Relaxed structures: R-3m CsICl2(10-11) on P-4m2 HgCdTe2(112) [zincblende (110)]

4 cells of CsICl2(10-11) on 2 of HgCdTe2(112), with [01-1-1] along [20-1]; the film is strained by +4.5% and +3.6% in the plane and −1.7% along its normal. The learned potential PET-MAD placed the film on the substrate, for up to three pairs of terminations. DFT then relaxed up to 6 Å on each side of the interface, with the rest of the substrate held and the rest of the film rigid, and the same atoms of each slab alone.

The strained slab of R-3m CsICl2(10-11) alone (32 Cl, 16 Cs and 16 I atoms), relaxed in r2SCAN+rVV10:
64
Lattice="6.518 9.2441 0 -6.518 9.2441 0 0 0 32" pbc="T T F"
I -4.323 8.77 6.679
I -0.989 13.305 6.687
Cl 0.693 1.61 6.799
Cl 4.021 6.146 6.782
Cl -2.818 6.691 6.76
Cl 0.54 11.245 6.78
Cs -0.943 8.821 8.727
Cs 2.313 13.472 8.732
Cs 2.293 3.982 8.791
Cs 5.5 8.621 8.755
Cl -0.928 5.266 9.992
Cl 2.327 9.895 10.013
Cl -0.901 14.611 10.247
Cl -4.167 9.991 10.252
I -0.94 2.932 11.051
I -4.176 7.605 11.139
I 2.319 7.56 11.062
I -0.91 12.224 11.137
Cl 2.325 5.222 12.123
Cl -0.934 9.844 12.123
Cl 5.584 9.844 12.123
Cl 2.325 14.466 12.123
Cs -0.925 6.414 13.569
Cs -4.184 11.036 13.569
Cs 2.334 11.036 13.569
Cs -0.925 15.658 13.569
Cl -0.916 2.981 15.016
Cl -4.175 7.604 15.016
Cl 2.343 7.604 15.016
Cl -0.916 12.226 15.016
I 2.334 5.229 15.997
I -0.925 9.851 15.997
I 5.593 9.851 15.997
I 2.334 14.473 15.997
Cl -0.934 7.479 16.98
Cl -4.193 12.101 16.98
Cl 2.325 12.101 16.98
Cl -0.934 16.723 16.98
Cs -0.925 4.049 18.426
Cs -4.184 8.671 18.426
Cs 2.334 8.671 18.426
Cs -0.925 13.293 18.426
Cl 2.343 5.239 19.873
Cl -0.916 9.861 19.873
Cl 5.602 9.861 19.873
Cl 2.343 14.483 19.873
I -4.193 12.116 20.863
I -0.934 16.738 20.863
I -0.894 7.543 20.966
I 2.365 12.165 20.966
Cl -4.202 9.725 21.765
Cl -0.944 14.347 21.765
Cl -0.884 5.214 22.05
Cl 2.375 9.836 22.05
Cs -4.121 6.445 23.179
Cs -0.862 11.067 23.179
Cs -0.878 1.653 23.282
Cs 2.381 6.275 23.282
Cl -2.533 8.818 25.227
Cl 0.726 13.44 25.227
Cl 1.036 3.762 25.291
Cl 4.295 8.384 25.291
I -4.018 10.913 25.379
I -0.759 15.535 25.379

The interface (20 Cd, 32 Cl, 16 Cs, 20 Hg, 16 I and 40 Te atoms), relaxed in r2SCAN+rVV10:
144
Lattice="6.518 9.2441 0 -6.518 9.2441 0 0 0 57.6" pbc="T T F"
Te -1.746 6.883 6.829
Te 4.772 6.883 6.829
Te -1.794 11.522 6.874
Te 4.724 11.522 6.874
Hg -0.449 9.223 7.648
Hg 6.069 9.223 7.648
Cd -0.439 4.57 7.674
Cd -0.439 13.814 7.674
Hg -3.111 6.884 9.269
Hg 3.407 6.884 9.269
Cd -3.203 11.493 9.313
Cd 3.315 11.493 9.313
Te 1.703 4.575 9.426
Te -4.839 9.176 9.424
Te 1.679 9.176 9.424
Te 1.703 13.819 9.426
Hg 0 4.543 11.695
Te -1.629 6.859 11.7
Cd 0 9.165 11.695
Te -1.63 11.471 11.691
Te 4.888 11.471 11.691
Hg 0 13.787 11.695
Te -1.63 16.103 11.7
Cd 0 18.409 11.695
Te 1.629 4.561 14.011
Cd -3.259 6.867 14.007
Cd 3.259 6.867 14.007
Te -4.888 9.173 14.002
Te 1.629 9.173 14.002
Hg -3.259 11.489 14.007
Hg 3.259 11.489 14.007
Te 1.629 13.805 14.011
Cd 0 4.569 16.318
Te -1.63 6.876 16.312
Hg 0 9.191 16.318
Te -1.629 11.508 16.323
Te 4.888 11.508 16.323
Cd 0 13.814 16.318
Te -1.63 16.12 16.312
Hg 0 18.436 16.318
Te 1.629 4.578 18.623
Hg -3.259 6.894 18.629
Hg 3.259 6.894 18.629
Te -4.888 9.21 18.634
Te 1.629 9.21 18.634
Cd -3.259 11.516 18.629
Cd 3.259 11.516 18.629
Te 1.629 13.822 18.623
Hg 0 4.596 20.94
Te -1.63 6.912 20.944
Cd 0 9.218 20.94
Te -1.63 11.524 20.934
Te 4.888 11.524 20.934
Hg 0 13.84 20.94
Te -1.63 16.156 20.944
Cd 0 18.462 20.94
Te -4.888 9.226 23.245
Te 1.63 9.226 23.245
Te 1.629 4.614 23.255
Cd -3.259 6.92 23.251
Cd 3.259 6.92 23.251
Hg -3.259 11.542 23.251
Hg 3.259 11.542 23.251
Te 1.629 13.858 23.255
Cd -0.062 4.585 25.515
Te -1.545 6.981 25.476
Te -1.505 11.546 25.489
Te 4.89 11.492 25.55
Te -1.547 16.197 25.511
Hg -6.363 9.255 25.71
Hg 0.221 9.278 25.727
Cd 0.091 13.878 25.665
Hg 2.809 6.909 27.246
Cd -3.653 11.573 27.217
Hg -3.647 6.862 27.254
Cd 2.962 11.559 27.567
Te 1.429 4.599 27.856
Te -4.869 9.233 28.079
Te 1.485 13.873 28.117
Te 1.545 9.213 28.177
Cl 4.528 11.844 29.89
I 5.163 9.497 30.658
Cl -2.217 10.648 31.02
I -3.821 12.642 31.188
Cl 1.229 5.502 31.398
Cl -0.725 16.382 31.529
Cs -4.123 8.439 32.798
Cs -0.541 13.061 32.909
Cs -0.72 3.433 33.085
Cs 2.66 8.049 33.069
Cl -0.624 9.355 34.231
Cl 2.641 13.993 34.229
Cl 5.927 9.445 34.483
Cl 2.773 4.855 34.574
I -0.613 7.035 35.284
I 2.633 11.639 35.289
I -3.794 11.703 35.417
I -0.575 16.311 35.429
Cl -0.586 4.687 36.361
Cl -3.845 9.309 36.361
Cl 2.673 9.309 36.361
Cl -0.586 13.931 36.361
Cs -0.577 1.256 37.807
Cs -3.836 5.879 37.807
Cs 2.682 5.878 37.807
Cs -0.577 10.501 37.807
Cl -0.568 7.069 39.254
Cl -3.827 11.691 39.254
Cl 2.691 11.691 39.254
Cl -0.568 16.313 39.254
I -0.577 4.694 40.235
I -3.836 9.316 40.235
I 2.682 9.316 40.235
I -0.577 13.938 40.235
Cl -0.586 2.322 41.218
Cl -3.845 6.944 41.218
Cl 2.673 6.944 41.218
Cl -0.586 11.566 41.218
Cs -0.577 8.136 42.664
Cs -3.836 12.758 42.664
Cs 2.682 12.758 42.664
Cs -0.577 17.38 42.664
Cl -0.568 4.704 44.111
Cl -3.827 9.326 44.111
Cl 2.691 9.326 44.111
Cl -0.568 13.948 44.111
I -0.579 2.331 45.04
I 2.68 6.953 45.04
I -3.799 7.022 45.259
I -0.54 11.644 45.259
Cl 2.697 4.569 45.992
Cl 5.956 9.191 45.992
Cl -0.515 9.343 46.4
Cl 2.744 13.965 46.4
Cs -0.306 5.626 47.535
Cs 2.953 10.248 47.535
Cs -4.038 10.573 47.496
Cs -0.779 15.196 47.496
Cl -0.697 2.477 48.959
Cl 2.562 7.099 48.959
I 2.87 4.66 49.928
I 6.129 9.282 49.928
Cl -3.355 11.551 50.697
Cl -0.096 16.173 50.697

The strained slab of R-3m CsICl2(10-11) alone (32 Cl, 16 Cs and 16 I atoms), relaxed in r2SCAN+rVV10:
64
Lattice="6.518 9.2441 0 -6.518 9.2441 0 0 0 34.56" pbc="T T F"
Cl 4.643 11.829 6.965
I 5.407 9.548 7.587
I 2.463 3.738 7.786
Cl 0.957 5.811 7.926
Cl -2.53 10.908 7.894
Cl -0.444 16.345 8.427
Cs -4.018 8.428 9.778
Cs -0.668 13.128 9.775
Cs 2.791 8.025 9.878
Cs -0.63 3.579 9.977
Cl -0.584 9.372 11.056
Cl 2.615 14.022 11.097
Cl 2.705 4.879 11.392
Cl 5.944 9.493 11.387
I -0.596 7.072 12.148
I 2.628 11.679 12.161
I -3.821 11.731 12.274
I -0.574 16.369 12.329
Cl -0.593 4.736 13.255
Cl -3.852 9.358 13.255
Cl 2.665 9.357 13.255
Cl -0.593 13.98 13.255
Cs -0.584 1.305 14.702
Cs -3.843 5.927 14.702
Cs 2.675 5.927 14.702
Cs -0.584 10.549 14.702
Cl -0.576 7.117 16.148
Cl -3.835 11.739 16.148
Cl 2.683 11.739 16.148
Cl -0.576 16.362 16.148
I -0.585 4.742 17.13
I -3.844 9.364 17.13
I 2.674 9.364 17.13
I -0.585 13.987 17.13
Cl -0.593 2.371 18.112
Cl -3.852 6.993 18.112
Cl 2.665 6.993 18.112
Cl -0.593 11.615 18.112
Cs -0.584 8.185 19.559
Cs -3.843 12.807 19.559
Cs 2.675 12.807 19.559
Cs -0.584 17.429 19.559
Cl -0.576 4.753 21.005
Cl -3.835 9.375 21.005
Cl 2.683 9.375 21.005
Cl -0.576 13.997 21.005
I -0.587 2.379 21.935
I 2.672 7.002 21.935
I -3.807 7.071 22.154
I -0.547 11.693 22.154
Cl 2.69 4.618 22.887
Cl 5.949 9.24 22.887
Cl -0.523 9.392 23.295
Cl 2.736 14.014 23.295
Cs -0.314 5.675 24.43
Cs 2.945 10.297 24.43
Cs -4.046 10.622 24.391
Cs -0.787 15.244 24.391
Cl -0.705 2.526 25.854
Cl 2.554 7.148 25.854
I 2.862 4.709 26.823
I 6.121 9.331 26.823
Cl -3.362 11.6 27.592
Cl -0.104 16.222 27.592
